Relaxed structures from a DFT study of an adlayer of atomic Al on Mo(321)

They can include metastable forms and reference structures, such as a clean host or a free molecule. Learned potentials proposed many of the starting structures, and made any amorphous part.

A slab (Al18Mo66), relaxed in rev-vdW-DF2 with the first 30 atoms held:
84
Lattice="9.9571 0 0 -1.9914 11.1768 0 0 0 25" pbc="T T F"
Mo 0 0 6
Mo 7.966 1.863 6
Mo 5.974 3.726 6
Mo 3.983 5.588 6
Mo 1.991 7.451 6
Mo 0 9.314 6
Mo 2.987 0.532 6.841
Mo 0.996 2.395 6.841
Mo 8.961 4.258 6.841
Mo 6.97 6.121 6.841
Mo 4.978 7.983 6.841
Mo 2.987 9.846 6.841
Mo 5.974 1.065 7.683
Mo 3.983 2.927 7.683
Mo 1.991 4.79 7.683
Mo 0 6.653 7.683
Mo 7.966 8.516 7.683
Mo 5.974 10.379 7.683
Mo 8.961 1.597 8.525
Mo 6.97 3.46 8.525
Mo 4.978 5.322 8.525
Mo 2.987 7.185 8.525
Mo 0.996 9.048 8.525
Mo -0.996 10.911 8.525
Mo 3.983 0.266 9.366
Mo 1.991 2.129 9.366
Mo 0 3.992 9.366
Mo 7.966 5.854 9.366
Mo 5.974 7.717 9.366
Mo 3.983 9.58 9.366
Mo 6.973 0.794 10.199
Mo 4.981 2.658 10.199
Mo 2.99 4.52 10.199
Mo 0.999 6.383 10.199
Mo -0.993 8.246 10.199
Mo 6.973 10.108 10.199
Mo 0.035 1.325 11.051
Mo 8.001 3.188 11.051
Mo 6.009 5.05 11.051
Mo 4.018 6.913 11.05
Mo 2.027 8.776 11.051
Mo 0.035 10.639 11.051
Mo 3.011 1.833 11.895
Mo 1.02 3.696 11.896
Mo -0.972 5.559 11.895
Mo 6.994 7.421 11.896
Mo 5.003 9.284 11.896
Mo 3.011 11.148 11.895
Mo 7.963 0.533 12.7
Mo 5.971 2.395 12.701
Mo 3.98 4.258 12.701
Mo 1.989 6.121 12.7
Mo -0.003 7.984 12.701
Mo 7.963 9.847 12.7
Mo 1.021 1.046 13.567
Mo 8.987 2.909 13.567
Mo 6.995 4.772 13.567
Mo 5.004 6.635 13.568
Mo 3.012 8.498 13.566
Mo 1.021 10.361 13.567
Mo 4.063 1.593 14.376
Mo 2.071 3.456 14.376
Mo 0.08 5.319 14.377
Mo 8.046 7.181 14.376
Mo 6.053 9.045 14.376
Mo 4.064 10.907 14.377
Al 8.818 0.398 15.228
Al 6.827 2.26 15.228
Al 4.835 4.123 15.228
Al 2.843 5.985 15.228
Al 0.853 7.849 15.229
Al -1.139 9.711 15.228
Al 1.998 1.095 16.093
Al 0.006 2.957 16.093
Al 7.971 4.819 16.093
Al 5.981 6.684 16.094
Al 3.989 8.544 16.092
Al 1.999 10.409 16.094
Al 6.486 0.12 17.143
Al 4.495 1.984 17.142
Al 2.504 3.845 17.141
Al 0.512 5.708 17.142
Al 8.479 7.574 17.142
Al 6.487 9.434 17.143

A slab (Al18Mo66), relaxed in rev-vdW-DF2 with the first 30 atoms held:
84
Lattice="9.9571 0 0 -1.9914 11.1768 0 0 0 25" pbc="T T F"
Mo 0 0 6
Mo 7.966 1.863 6
Mo 5.974 3.726 6
Mo 3.983 5.588 6
Mo 1.991 7.451 6
Mo 0 9.314 6
Mo 2.987 0.532 6.841
Mo 0.996 2.395 6.841
Mo 8.961 4.258 6.841
Mo 6.97 6.121 6.841
Mo 4.978 7.983 6.841
Mo 2.987 9.846 6.841
Mo 5.974 1.065 7.683
Mo 3.983 2.927 7.683
Mo 1.991 4.79 7.683
Mo 0 6.653 7.683
Mo 7.966 8.516 7.683
Mo 5.974 10.379 7.683
Mo 8.961 1.597 8.525
Mo 6.97 3.46 8.525
Mo 4.978 5.322 8.525
Mo 2.987 7.185 8.525
Mo 0.996 9.048 8.525
Mo -0.996 10.911 8.525
Mo 3.983 0.266 9.366
Mo 1.991 2.129 9.366
Mo 0 3.992 9.366
Mo 7.966 5.854 9.366
Mo 5.974 7.717 9.366
Mo 3.983 9.58 9.366
Mo 6.97 0.797 10.204
Mo 4.979 2.66 10.204
Mo 2.987 4.523 10.204
Mo 0.996 6.386 10.204
Mo -0.995 8.248 10.204
Mo 6.97 10.111 10.204
Mo 0.028 1.328 11.037
Mo 7.994 3.191 11.037
Mo 6.003 5.054 11.037
Mo 4.011 6.917 11.037
Mo 2.02 8.779 11.037
Mo 0.029 10.642 11.037
Mo 3.002 1.853 11.895
Mo 1.01 3.715 11.895
Mo -0.981 5.578 11.895
Mo 6.984 7.441 11.895
Mo 4.993 9.304 11.895
Mo 3.002 11.167 11.896
Mo 7.939 0.533 12.714
Mo 5.948 2.395 12.714
Mo 3.957 4.258 12.714
Mo 1.965 6.121 12.714
Mo -0.026 7.984 12.714
Mo 7.939 9.847 12.714
Mo 1.034 1.061 13.522
Mo 9 2.924 13.522
Mo 7.009 4.786 13.522
Mo 5.017 6.649 13.522
Mo 3.026 8.512 13.523
Mo 1.034 10.375 13.522
Mo 4.039 1.55 14.445
Mo 2.047 3.413 14.443
Mo 0.056 5.275 14.445
Mo 8.022 7.138 14.443
Mo 6.03 9.001 14.446
Mo 4.039 10.864 14.443
Al 9.013 0.231 15.136
Al 7.021 2.093 15.136
Al 5.03 3.956 15.136
Al 3.039 5.819 15.136
Al 1.047 7.681 15.136
Al -0.944 9.544 15.136
Al 1.953 0.745 16.047
Al -0.038 2.608 16.046
Al 7.926 4.471 16.047
Al 5.936 6.334 16.046
Al 3.944 8.196 16.047
Al 1.953 10.059 16.046
Al 5.2 1.137 16.983
Al 3.209 3 16.98
Al 1.218 4.863 16.983
Al -0.774 6.725 16.98
Al 7.192 8.589 16.983
Al 5.2 10.451 16.98

A slab (Mo66), relaxed in rev-vdW-DF2 with the first 30 atoms held:
66
Lattice="9.9571 0 0 -1.9914 11.1768 0 0 0 25" pbc="T T F"
Mo 0 0 6
Mo 7.966 1.863 6
Mo 5.974 3.726 6
Mo 3.983 5.588 6
Mo 1.991 7.451 6
Mo 0 9.314 6
Mo 2.987 0.532 6.841
Mo 0.996 2.395 6.841
Mo 8.961 4.258 6.841
Mo 6.97 6.121 6.841
Mo 4.978 7.983 6.841
Mo 2.987 9.846 6.841
Mo 5.974 1.065 7.683
Mo 3.983 2.927 7.683
Mo 1.991 4.79 7.683
Mo 0 6.653 7.683
Mo 7.966 8.516 7.683
Mo 5.974 10.379 7.683
Mo 8.961 1.597 8.525
Mo 6.97 3.46 8.525
Mo 4.978 5.322 8.525
Mo 2.987 7.185 8.525
Mo 0.996 9.048 8.525
Mo -0.996 10.911 8.525
Mo 3.983 0.266 9.366
Mo 1.991 2.129 9.366
Mo 0 3.992 9.366
Mo 7.966 5.854 9.366
Mo 5.974 7.717 9.366
Mo 3.983 9.58 9.366
Mo 6.992 0.789 10.217
Mo 5 2.651 10.217
Mo 3.009 4.514 10.217
Mo 1.017 6.377 10.217
Mo -0.974 8.24 10.217
Mo 6.992 10.103 10.216
Mo 0.039 1.303 11.07
Mo 8.005 3.166 11.07
Mo 6.013 5.029 11.07
Mo 4.022 6.892 11.07
Mo 2.031 8.754 11.07
Mo 0.039 10.617 11.07
Mo 3.024 1.84 11.906
Mo 1.033 3.703 11.906
Mo -0.959 5.566 11.906
Mo 7.008 7.429 11.906
Mo 5.017 9.292 11.907
Mo 3.025 11.154 11.906
Mo 7.992 0.517 12.773
Mo 6 2.379 12.773
Mo 4.009 4.242 12.773
Mo 2.018 6.105 12.773
Mo 0.027 7.967 12.773
Mo 7.992 9.831 12.773
Mo 0.966 1.085 13.483
Mo 8.931 2.949 13.482
Mo 6.939 4.811 13.482
Mo 4.947 6.675 13.483
Mo 2.956 8.536 13.483
Mo 0.965 10.399 13.482
Mo 3.963 1.572 14.22
Mo 1.972 3.434 14.221
Mo -0.021 5.298 14.221
Mo 7.947 7.159 14.221
Mo 5.955 9.023 14.22
Mo 3.964 10.885 14.221
